Relaxed surfaces of CaNiSi2O6 (C2/c)

Miller indices refer to the conventional cell with roughly a = 9.7 Å, b = 8.9 Å, c = 5.2 Å, beta = 105.9°. A slab's termination, or an adsorbate's site, needn't be the most stable one. Unless it was free, the lattice is the bulk crystal's, which may come from another functional.

A (110) slab with O added as an adsorbate (Ca8Ni8O49Si16), relaxed in r2SCAN with the first 62 atoms held:
81
Lattice="5.234 0 0 -2.5538 12.9133 0 0 0 29.3549" pbc="T T F"
O 3.177 2.732 6.665
O -0.717 9.188 6.665
Si 3.493 3.857 7.723
O -0.368 4.812 7.66
Si -0.401 10.314 7.723
O 0.973 11.269 7.66
O 2.342 5.057 7.886
O -1.551 11.514 7.886
Ca 2.716 0.975 8.014
Ca -1.178 7.432 8.014
Si 0.902 5.146 8.676
Si 2.243 11.603 8.675
O 4.582 0.242 9.109
O 3.557 2.971 9.108
O 0.688 6.699 9.109
O -0.337 9.428 9.108
Ni -0.057 2.127 9.789
Ni 1.284 8.584 9.788
O 0.876 4.036 9.885
O 2.216 10.493 9.885
O 1.709 1.376 10.319
O 3.049 7.833 10.319
Ni 2.591 3.299 10.789
Ni -1.303 9.756 10.789
O 3.341 5.186 10.922
O -0.553 11.643 10.923
Si 1.701 0.2 11.424
Si 3.041 6.656 11.424
O 4.352 2.487 11.585
O 0.458 8.943 11.585
Ca 0.025 4.591 12.006
Ca 1.365 11.048 12.006
O 0.275 0.198 12.294
O 1.615 6.655 12.294
O 2.905 0.465 12.571
O -0.988 6.921 12.571
Si 4.321 1.321 12.692
O 1.82 3.307 12.665
Si 0.427 7.778 12.692
O 3.16 9.764 12.665
O 4.628 1.732 14.19
Si 2.126 3.719 14.163
O 0.734 8.189 14.19
Si -1.767 10.175 14.163
O 3.542 4.575 14.284
O -0.352 11.031 14.284
O 0.938 4.841 14.56
O 2.279 11.298 14.56
Ca 1.189 0.449 14.848
Ca 2.529 6.905 14.848
O 2.096 2.553 15.269
O 3.436 9.009 15.269
Si -0.487 4.84 15.431
Si 0.853 11.297 15.431
O -0.788 6.31 15.933
O 0.553 12.767 15.932
Ni 3.857 1.74 16.066
Ni -0.037 8.197 16.066
O -0.495 3.663 16.536
O 0.845 10.12 16.536
O 0.338 1.003 16.97
O 1.678 7.46 16.97
Ni 2.606 9.346 17.068
Ni 1.23 2.899 17.151
O 2.02 4.847 17.558
O 2.835 2.052 17.711
O -1.002 8.504 17.744
O -2.028 11.243 17.721
Si 1.699 6.324 18.145
Si -2.266 12.786 18.171
O 0.706 3.088 18.79
Ca -0.166 10.487 18.834
Ca 3.787 4.034 18.92
O 0.246 6.374 18.919
O 1.498 12.858 18.9
Si 2.911 1.15 19.122
Si -0.894 7.587 19.112
O 1.545 0.199 19.197
O 2.949 6.658 19.19
O 3.312 2.223 20.193
O -0.541 8.701 20.172

A (110) slab with O added as an adsorbate (Ca8Ni8O49Si16, net moment 2 μB), relaxed in r2SCAN with the first 62 atoms held:
81
Lattice="5.234 0 0 -2.5538 12.9133 0 0 0 29.3549" pbc="T T F"
O 3.177 2.732 6.665
O -0.717 9.188 6.665
Si 3.493 3.857 7.723
O -0.368 4.812 7.66
Si -0.401 10.314 7.723
O 0.973 11.269 7.66
O 2.342 5.057 7.886
O -1.551 11.514 7.886
Ca 2.716 0.975 8.014
Ca -1.178 7.432 8.014
Si 0.902 5.146 8.676
Si 2.243 11.603 8.675
O 4.582 0.242 9.109
O 3.557 2.971 9.108
O 0.688 6.699 9.109
O -0.337 9.428 9.108
Ni -0.057 2.127 9.789
Ni 1.284 8.584 9.788
O 0.876 4.036 9.885
O 2.216 10.493 9.885
O 1.709 1.376 10.319
O 3.049 7.833 10.319
Ni 2.591 3.299 10.789
Ni -1.303 9.756 10.789
O 3.341 5.186 10.922
O -0.553 11.643 10.923
Si 1.701 0.2 11.424
Si 3.041 6.656 11.424
O 4.352 2.487 11.585
O 0.458 8.943 11.585
Ca 0.025 4.591 12.006
Ca 1.365 11.048 12.006
O 0.275 0.198 12.294
O 1.615 6.655 12.294
O 2.905 0.465 12.571
O -0.988 6.921 12.571
Si 4.321 1.321 12.692
O 1.82 3.307 12.665
Si 0.427 7.778 12.692
O 3.16 9.764 12.665
O 4.628 1.732 14.19
Si 2.126 3.719 14.163
O 0.734 8.189 14.19
Si -1.767 10.175 14.163
O 3.542 4.575 14.284
O -0.352 11.031 14.284
O 0.938 4.841 14.56
O 2.279 11.298 14.56
Ca 1.189 0.449 14.848
Ca 2.529 6.905 14.848
O 2.096 2.553 15.269
O 3.436 9.009 15.269
Si -0.487 4.84 15.431
Si 0.853 11.297 15.431
O -0.788 6.31 15.933
O 0.553 12.767 15.932
Ni 3.857 1.74 16.066
Ni -0.037 8.197 16.066
O -0.495 3.663 16.536
O 0.845 10.12 16.536
O 0.338 1.003 16.97
O 1.678 7.46 16.97
Ni 1.312 2.967 17.07
Ni 2.583 9.38 17.1
O 2.053 4.789 17.48
O -1.816 11.305 17.557
O 2.841 1.962 17.658
O -1.126 8.568 17.754
Si 1.531 6.241 18.099
Si -2.155 12.761 18.134
O 0.155 5.987 18.821
Ca 3.861 4.441 18.87
O 2.094 9.243 18.902
Ca 0.075 10.367 18.887
O 1.605 12.81 18.906
Si 3.024 1.098 19.055
O 1.616 0.247 19.208
O 2.735 6.662 19.204
Si 3.362 8.189 19.223
O 3.433 2.325 19.978
O -0.904 8.804 20.296

A (110) slab with O added as an adsorbate (Ca8Ni8O49Si16), relaxed in r2SCAN with the first 62 atoms held:
81
Lattice="5.234 0 0 -2.5538 12.9133 0 0 0 29.3549" pbc="T T F"
O 3.177 2.732 6.665
O -0.717 9.188 6.665
Si 3.493 3.857 7.723
O -0.368 4.812 7.66
Si -0.401 10.314 7.723
O 0.973 11.269 7.66
O 2.342 5.057 7.886
O -1.551 11.514 7.886
Ca 2.716 0.975 8.014
Ca -1.178 7.432 8.014
Si 0.902 5.146 8.676
Si 2.243 11.603 8.675
O 4.582 0.242 9.109
O 3.557 2.971 9.108
O 0.688 6.699 9.109
O -0.337 9.428 9.108
Ni -0.057 2.127 9.789
Ni 1.284 8.584 9.788
O 0.876 4.036 9.885
O 2.216 10.493 9.885
O 1.709 1.376 10.319
O 3.049 7.833 10.319
Ni 2.591 3.299 10.789
Ni -1.303 9.756 10.789
O 3.341 5.186 10.922
O -0.553 11.643 10.923
Si 1.701 0.2 11.424
Si 3.041 6.656 11.424
O 4.352 2.487 11.585
O 0.458 8.943 11.585
Ca 0.025 4.591 12.006
Ca 1.365 11.048 12.006
O 0.275 0.198 12.294
O 1.615 6.655 12.294
O 2.905 0.465 12.571
O -0.988 6.921 12.571
Si 4.321 1.321 12.692
O 1.82 3.307 12.665
Si 0.427 7.778 12.692
O 3.16 9.764 12.665
O 4.628 1.732 14.19
Si 2.126 3.719 14.163
O 0.734 8.189 14.19
Si -1.767 10.175 14.163
O 3.542 4.575 14.284
O -0.352 11.031 14.284
O 0.938 4.841 14.56
O 2.279 11.298 14.56
Ca 1.189 0.449 14.848
Ca 2.529 6.905 14.848
O 2.096 2.553 15.269
O 3.436 9.009 15.269
Si -0.487 4.84 15.431
Si 0.853 11.297 15.431
O -0.788 6.31 15.933
O 0.553 12.767 15.932
Ni 3.857 1.74 16.066
Ni -0.037 8.197 16.066
O -0.495 3.663 16.536
O 0.845 10.12 16.536
O 0.338 1.003 16.97
O 1.678 7.46 16.97
Ni 1.248 2.831 17.138
Ni 2.627 9.407 17.051
O -1.97 11.253 17.627
O -0.994 8.577 17.747
O 2.928 2.01 17.77
O 1.846 4.96 17.847
Si -2.236 12.766 18.134
Si 1.626 6.574 18.328
O 1.215 3.987 18.813
Ca -0.096 10.651 18.801
O 1.536 12.747 18.894
Ca 3.813 3.877 18.969
Si 2.983 1.077 19.121
O 0.205 6.631 19.092
O 1.58 0.158 19.173
Si -0.956 7.818 19.197
O 2.881 6.911 19.311
O 3.407 2.094 20.237
O -0.639 8.984 20.202

A (110) slab with O added as an adsorbate (Ca8Ni8O49Si16), relaxed in r2SCAN with the first 62 atoms held:
81
Lattice="5.234 0 0 -2.5538 12.9133 0 0 0 29.3549" pbc="T T F"
O 3.177 2.732 6.665
O -0.717 9.188 6.665
Si 3.493 3.857 7.723
O -0.368 4.812 7.66
Si -0.401 10.314 7.723
O 0.973 11.269 7.66
O 2.342 5.057 7.886
O -1.551 11.514 7.886
Ca 2.716 0.975 8.014
Ca -1.178 7.432 8.014
Si 0.902 5.146 8.676
Si 2.243 11.603 8.675
O 4.582 0.242 9.109
O 3.557 2.971 9.108
O 0.688 6.699 9.109
O -0.337 9.428 9.108
Ni -0.057 2.127 9.789
Ni 1.284 8.584 9.788
O 0.876 4.036 9.885
O 2.216 10.493 9.885
O 1.709 1.376 10.319
O 3.049 7.833 10.319
Ni 2.591 3.299 10.789
Ni -1.303 9.756 10.789
O 3.341 5.186 10.922
O -0.553 11.643 10.923
Si 1.701 0.2 11.424
Si 3.041 6.656 11.424
O 4.352 2.487 11.585
O 0.458 8.943 11.585
Ca 0.025 4.591 12.006
Ca 1.365 11.048 12.006
O 0.275 0.198 12.294
O 1.615 6.655 12.294
O 2.905 0.465 12.571
O -0.988 6.921 12.571
Si 4.321 1.321 12.692
O 1.82 3.307 12.665
Si 0.427 7.778 12.692
O 3.16 9.764 12.665
O 4.628 1.732 14.19
Si 2.126 3.719 14.163
O 0.734 8.189 14.19
Si -1.767 10.175 14.163
O 3.542 4.575 14.284
O -0.352 11.031 14.284
O 0.938 4.841 14.56
O 2.279 11.298 14.56
Ca 1.189 0.449 14.848
Ca 2.529 6.905 14.848
O 2.096 2.553 15.269
O 3.436 9.009 15.269
Si -0.487 4.84 15.431
Si 0.853 11.297 15.431
O -0.788 6.31 15.933
O 0.553 12.767 15.932
Ni 3.857 1.74 16.066
Ni -0.037 8.197 16.066
O -0.495 3.663 16.536
O 0.845 10.12 16.536
O 0.338 1.003 16.97
O 1.678 7.46 16.97
Ni 1.275 2.914 17.059
Ni 2.606 9.339 17.088
O 1.919 4.772 17.642
O 2.891 2.061 17.74
O -2.025 11.258 17.729
O -1.01 8.545 17.797
Si 1.701 6.304 18.139
Si -2.243 12.805 18.172
Ca -0.047 10.651 18.716
Ca 3.761 4.087 18.821
O 0.239 6.303 18.914
O 1.541 12.878 18.953
Si 2.958 1.188 19.127
O 3.001 6.588 19.115
Si -0.832 7.57 19.103
O 1.583 0.224 19.189
O 0.428 8.727 19.869
O 3.293 2.305 20.183
O -0.974 8.507 20.46

A (110) slab with OH added as an adsorbate (Ca8HNi8O49Si16, net moment 1 μB), relaxed in r2SCAN with the first 62 atoms held:
82
Lattice="5.234 0 0 -2.5538 12.9133 0 0 0 29.3549" pbc="T T F"
O 3.177 2.732 6.665
O -0.717 9.188 6.665
Si 3.493 3.857 7.723
O -0.368 4.812 7.66
Si -0.401 10.314 7.723
O 0.973 11.269 7.66
O 2.342 5.057 7.886
O -1.551 11.514 7.886
Ca 2.716 0.975 8.014
Ca -1.178 7.432 8.014
Si 0.902 5.146 8.676
Si 2.243 11.603 8.675
O 4.582 0.242 9.109
O 3.557 2.971 9.108
O 0.688 6.699 9.109
O -0.337 9.428 9.108
Ni -0.057 2.127 9.789
Ni 1.284 8.584 9.788
O 0.876 4.036 9.885
O 2.216 10.493 9.885
O 1.709 1.376 10.319
O 3.049 7.833 10.319
Ni 2.591 3.299 10.789
Ni -1.303 9.756 10.789
O 3.341 5.186 10.922
O -0.553 11.643 10.923
Si 1.701 0.2 11.424
Si 3.041 6.656 11.424
O 4.352 2.487 11.585
O 0.458 8.943 11.585
Ca 0.025 4.591 12.006
Ca 1.365 11.048 12.006
O 0.275 0.198 12.294
O 1.615 6.655 12.294
O 2.905 0.465 12.571
O -0.988 6.921 12.571
Si 4.321 1.321 12.692
O 1.82 3.307 12.665
Si 0.427 7.778 12.692
O 3.16 9.764 12.665
O 4.628 1.732 14.19
Si 2.126 3.719 14.163
O 0.734 8.189 14.19
Si -1.767 10.175 14.163
O 3.542 4.575 14.284
O -0.352 11.031 14.284
O 0.938 4.841 14.56
O 2.279 11.298 14.56
Ca 1.189 0.449 14.848
Ca 2.529 6.905 14.848
O 2.096 2.553 15.269
O 3.436 9.009 15.269
Si -0.487 4.84 15.431
Si 0.853 11.297 15.431
O -0.788 6.31 15.933
O 0.553 12.767 15.932
Ni 3.857 1.74 16.066
Ni -0.037 8.197 16.066
O -0.495 3.663 16.536
O 0.845 10.12 16.536
O 0.338 1.003 16.97
O 1.678 7.46 16.97
Ni 2.593 9.343 17.07
Ni 1.243 2.922 17.174
O 2.028 4.843 17.515
O 2.851 2.054 17.7
O -1.009 8.501 17.744
O -2.121 11.241 17.769
Si 1.704 6.303 18.12
Si -2.257 12.811 18.182
Ca -0.22 10.472 18.837
O 0.57 2.984 18.882
Ca 3.83 4.101 18.852
O 0.248 6.356 18.9
O 4.151 0.105 19.041
O 1.629 0.11 19.14
Si 2.903 1.179 19.126
Si -0.894 7.569 19.101
O 2.956 6.627 19.172
H 1.301 2.861 19.538
O 2.921 2.356 20.175
O -0.55 8.674 20.173

A (110) slab with O added as an adsorbate (Ca8Ni8O49Si16), relaxed in HSE06+D4 with the first 62 atoms held:
81
Lattice="5.234 0 0 -2.5538 12.9133 0 0 0 29.3549" pbc="T T F"
O 3.177 2.732 6.665
O -0.717 9.188 6.665
Si 3.493 3.857 7.723
O -0.368 4.812 7.66
Si -0.401 10.314 7.723
O 0.973 11.269 7.66
O 2.342 5.057 7.886
O -1.551 11.514 7.886
Ca 2.716 0.975 8.014
Ca -1.178 7.432 8.014
Si 0.902 5.146 8.676
Si 2.243 11.603 8.675
O 4.582 0.242 9.109
O 3.557 2.971 9.108
O 0.688 6.699 9.109
O -0.337 9.428 9.108
Ni -0.057 2.127 9.789
Ni 1.284 8.584 9.788
O 0.876 4.036 9.885
O 2.216 10.493 9.885
O 1.709 1.376 10.319
O 3.049 7.833 10.319
Ni 2.591 3.299 10.789
Ni -1.303 9.756 10.789
O 3.341 5.186 10.922
O -0.553 11.643 10.923
Si 1.701 0.2 11.424
Si 3.041 6.656 11.424
O 4.352 2.487 11.585
O 0.458 8.943 11.585
Ca 0.025 4.591 12.006
Ca 1.365 11.048 12.006
O 0.275 0.198 12.294
O 1.615 6.655 12.294
O 2.905 0.465 12.571
O -0.988 6.921 12.571
Si 4.321 1.321 12.692
O 1.82 3.307 12.665
Si 0.427 7.778 12.692
O 3.16 9.764 12.665
O 4.628 1.732 14.19
Si 2.126 3.719 14.163
O 0.734 8.189 14.19
Si -1.767 10.175 14.163
O 3.542 4.575 14.284
O -0.352 11.031 14.284
O 0.938 4.841 14.56
O 2.279 11.298 14.56
Ca 1.189 0.449 14.848
Ca 2.529 6.905 14.848
O 2.096 2.553 15.269
O 3.436 9.009 15.269
Si -0.487 4.84 15.431
Si 0.853 11.297 15.431
O -0.788 6.31 15.933
O 0.553 12.767 15.932
Ni 3.857 1.74 16.066
Ni -0.037 8.197 16.066
O -0.495 3.663 16.536
O 0.845 10.12 16.536
O 0.338 1.003 16.97
O 1.678 7.46 16.97
Ni 1.273 2.916 17.052
Ni 2.606 9.342 17.083
O 1.912 4.776 17.638
O 2.885 2.062 17.735
O -2.024 11.262 17.719
O -1.015 8.547 17.796
Si 1.703 6.306 18.131
Si -2.24 12.805 18.164
Ca -0.052 10.657 18.7
Ca 3.742 4.086 18.813
O 0.248 6.316 18.911
O 1.544 12.88 18.939
Si 2.961 1.186 19.113
O 3.01 6.58 19.097
Si -0.834 7.566 19.092
O 1.59 0.221 19.173
O 0.414 8.759 19.865
O 3.296 2.303 20.166
O -0.946 8.48 20.455

A (110) slab with OH added as an adsorbate (Ca8HNi8O49Si16, net moment 1 μB), relaxed in HSE06+D4 with the first 62 atoms held:
82
Lattice="5.234 0 0 -2.5538 12.9133 0 0 0 29.3549" pbc="T T F"
O 3.177 2.732 6.665
O -0.717 9.188 6.665
Si 3.493 3.857 7.723
O -0.368 4.812 7.66
Si -0.401 10.314 7.723
O 0.973 11.269 7.66
O 2.342 5.057 7.886
O -1.551 11.514 7.886
Ca 2.716 0.975 8.014
Ca -1.178 7.432 8.014
Si 0.902 5.146 8.676
Si 2.243 11.603 8.675
O 4.582 0.242 9.109
O 3.557 2.971 9.108
O 0.688 6.699 9.109
O -0.337 9.428 9.108
Ni -0.057 2.127 9.789
Ni 1.284 8.584 9.788
O 0.876 4.036 9.885
O 2.216 10.493 9.885
O 1.709 1.376 10.319
O 3.049 7.833 10.319
Ni 2.591 3.299 10.789
Ni -1.303 9.756 10.789
O 3.341 5.186 10.922
O -0.553 11.643 10.923
Si 1.701 0.2 11.424
Si 3.041 6.656 11.424
O 4.352 2.487 11.585
O 0.458 8.943 11.585
Ca 0.025 4.591 12.006
Ca 1.365 11.048 12.006
O 0.275 0.198 12.294
O 1.615 6.655 12.294
O 2.905 0.465 12.571
O -0.988 6.921 12.571
Si 4.321 1.321 12.692
O 1.82 3.307 12.665
Si 0.427 7.778 12.692
O 3.16 9.764 12.665
O 4.628 1.732 14.19
Si 2.126 3.719 14.163
O 0.734 8.189 14.19
Si -1.767 10.175 14.163
O 3.542 4.575 14.284
O -0.352 11.031 14.284
O 0.938 4.841 14.56
O 2.279 11.298 14.56
Ca 1.189 0.449 14.848
Ca 2.529 6.905 14.848
O 2.096 2.553 15.269
O 3.436 9.009 15.269
Si -0.487 4.84 15.431
Si 0.853 11.297 15.431
O -0.788 6.31 15.933
O 0.553 12.767 15.932
Ni 3.857 1.74 16.066
Ni -0.037 8.197 16.066
O -0.495 3.663 16.536
O 0.845 10.12 16.536
O 0.338 1.003 16.97
O 1.678 7.46 16.97
Ni 2.589 9.346 17.062
Ni 1.241 2.919 17.153
O 2.025 4.844 17.501
O 2.818 2.071 17.699
O -1.016 8.503 17.739
O -2.137 11.251 17.78
Si 1.707 6.3 18.106
Si -2.267 12.821 18.181
O 0.581 2.993 18.836
Ca 3.826 4.106 18.828
Ca -0.245 10.471 18.829
O 0.253 6.358 18.887
O 4.141 0.137 19.03
O 1.621 0.118 19.136
Si 2.883 1.196 19.116
Si -0.891 7.565 19.086
O 2.966 6.615 19.152
H 1.316 2.871 19.49
O 2.896 2.381 20.154
O -0.549 8.67 20.155
